Relaxed surfaces of AlLi4Ag11 (I4/mmm)

Miller indices refer to the conventional cell with roughly a = 8.1 Å, c = 8.1 Å. A slab's termination, or an adsorbate's site, needn't be the most stable one. Unless it was free, the lattice is the bulk crystal's, which may come from another functional.

A (111) slab (55 Ag, 5 Al and 20 Li atoms), relaxed in r2SCAN:
80
Lattice="11.3217 0 0 5.4219 9.939 0 0 0 23.8114" pbc="T T F"
Li 4.376 2.598 7.002
Li 10.052 2.665 7.041
Li 7.154 7.548 7.041
Li 12.839 7.622 7.092
Ag 8.798 0.198 7.249
Ag 4.387 7.629 7.249
Al 0.221 0.131 7.344
Ag 2.954 0.123 7.33
Ag 5.946 0.093 7.287
Ag 1.523 2.535 7.33
Ag 8.607 5.109 7.31
Ag 11.421 5.128 7.316
Ag 2.929 5.175 7.287
Ag 9.971 7.57 7.316
Ag 7.201 2.584 7.383
Ag 5.717 5.084 7.383
Li 7.41 0.942 9.544
Ag 4.578 1.069 9.508
Ag 3.131 3.507 9.508
Li 10.033 5.955 9.533
Li 4.375 6.054 9.544
Ag 10.256 1.035 9.566
Al 5.884 3.493 9.578
Ag 8.684 3.473 9.624
Ag 11.565 3.474 9.614
Ag 7.208 5.961 9.624
Ag 12.86 5.978 9.644
Ag 11.407 8.427 9.644
Ag 5.82 8.507 9.566
Ag 8.588 8.489 9.614
Ag 14.257 8.463 9.571
Li 1.741 1.033 9.683
Ag 6.054 1.915 11.804
Ag 4.581 4.397 11.804
Ag 3.189 1.893 11.906
Ag 8.85 1.893 11.906
Li 13.075 4.312 11.906
Ag 10.247 4.416 11.881
Ag 14.337 6.844 11.931
Ag 5.9 6.862 11.906
Ag 8.784 6.88 11.881
Al 11.561 6.862 11.906
Ag 12.874 9.308 11.931
Li 15.711 9.326 11.856
Li 10.046 9.413 11.906
Ag 11.645 1.871 12.007
Li 7.411 4.399 11.955
Ag 7.219 9.327 12.007
Li 4.637 2.752 14.128
Al 0.494 0.293 14.234
Ag 6.135 0.312 14.198
Ag 9.015 0.313 14.187
Ag 7.444 2.75 14.245
Ag 3.212 5.236 14.198
Ag 5.979 5.218 14.245
Ag 8.864 5.262 14.241
Ag 11.714 5.298 14.167
Ag 10.261 7.747 14.167
Ag 4.592 7.764 14.187
Ag 3.247 0.278 14.303
Ag 1.799 2.717 14.303
Li 10.29 2.844 14.267
Li 7.425 7.671 14.267
Li 13.089 7.769 14.279
Ag 10.498 1.202 16.429
Ag 6.083 8.641 16.429
Ag 4.855 1.251 16.481
Ag 3.423 3.663 16.481
Al 6.157 3.655 16.467
Ag 11.754 3.693 16.524
Ag 13.15 6.155 16.495
Ag 8.87 8.55 16.524
Ag 11.701 8.596 16.495
Ag 14.514 8.616 16.501
Ag 8.902 3.588 16.562
Ag 7.413 6.096 16.562
Li 10.282 6.103 16.719
Li 7.648 1.12 16.77
Li 2.002 1.188 16.81
Li 4.646 6.177 16.77

A (001) slab (33 Ag, 3 Al and 12 Li atoms), relaxed in r2SCAN with the first 16 atoms held:
48
Lattice="8.1729 0 0 0 8.1729 0 0 0 24.2639" pbc="T T F"
Ag 0 0 11.117
Ag 4.086 0 11.117
Li 1.995 1.995 11.117
Li 6.178 1.995 11.117
Ag 0 4.086 11.117
Al 4.086 4.086 11.117
Li 1.995 6.178 11.117
Li 6.178 6.178 11.117
Ag 4.086 2.061 13.006
Ag 2.061 4.086 13.006
Ag 6.112 4.086 13.006
Ag 4.086 6.112 13.006
Ag 2.026 0 13.146
Ag 6.147 0 13.146
Ag 0 2.026 13.146
Ag 0 6.147 13.146
Li 2.065 2.065 7.045
Li 6.108 2.065 7.045
Li 2.065 6.108 7.045
Li 6.108 6.108 7.045
Ag 4.086 0 7.22
Ag 0 4.086 7.22
Ag 4.086 4.086 7.241
Al 0 0 7.521
Ag 2.071 0 9.104
Ag 6.102 0 9.104
Ag 0 2.071 9.104
Ag 0 6.102 9.104
Ag 4.086 2.063 9.184
Ag 2.063 4.086 9.184
Ag 6.11 4.086 9.184
Ag 4.086 6.11 9.184
Ag 4.086 0 15.038
Ag 0 4.086 15.038
Al 0 0 15.063
Li 2.091 2.091 15.051
Li 6.082 2.091 15.051
Ag 4.086 4.086 15.063
Li 2.091 6.082 15.051
Li 6.082 6.082 15.051
Ag 2.016 0 16.894
Ag 6.157 0 16.894
Ag 0 2.016 16.894
Ag 0 6.157 16.894
Ag 4.086 2.036 16.999
Ag 2.036 4.086 16.999
Ag 6.137 4.086 16.999
Ag 4.086 6.137 16.999
